Relaxed crystal structures

Ta4BeGa (P4/mcc), relaxed in r2SCAN:
{"group": "P4/mcc", "cell": {"a": 6.137, "c": 5.005}, "sites": [["Ta", "8m", 0.1433, 0.3258, 0], ["Be", "2a", 0, 0, 0.25], ["Ga", "2c", 0.5, 0.5, 0.25]]}

TaCuGa2 (P4/mmm), relaxed in r2SCAN:
{"group": "P4/mmm", "cell": {"a": 3.923, "c": 3.78}, "sites": [["Ta", "1a", 0, 0, 0], ["Cu", "1c", 0.5, 0.5, 0], ["Ga", "2e", 0, 0.5, 0.5]]}

Ta5GaB2 (I4/mcm), relaxed in r2SCAN:
{"group": "I4/mcm", "cell": {"a": 6.257, "c": 11.643}, "sites": [["Ta", "4c", 0, 0, 0], ["Ta", "16l", 0.1676, 0.6676, 0.1356], ["Ga", "4a", 0, 0, 0.25], ["B", "8h", 0.3799, 0.8799, 0]]}

TaVGa (Imma), relaxed in r2SCAN:
{"group": "Imma", "cell": {"a": 4.952, "b": 5.065, "c": 7.248}, "sites": [["Ta", "4e", 0, 0.25, 0.624], ["V", "4c", 0.25, 0.25, 0.25], ["Ga", "4a", 0, 0, 0]]}

TaVGa (Cmcm), relaxed in r2SCAN:
{"group": "Cmcm", "cell": {"a": 4.963, "b": 8.841, "c": 8.298}, "sites": [["Ta", "8f", 0, 0.3369, 0.0659], ["Ga", "4a", 0, 0, 0], ["Ga", "4c", 0, 0.8277, 0.25], ["V", "8g", 0.261, 0.0829, 0.25]]}

Ta2ZnGa2Al3 (P-4m2), relaxed in r2SCAN:
{"group": "P-4m2", "cell": {"a": 3.774, "c": 8.73}, "sites": [["Ta", "2g", 0, 0.5, 0.2543], ["Zn", "1a", 0, 0, 0], ["Al", "1b", 0.5, 0.5, 0], ["Al", "1c", 0.5, 0.5, 0.5], ["Al", "1d", 0, 0, 0.5], ["Ga", "2g", 0, 0.5, 0.7607]]}
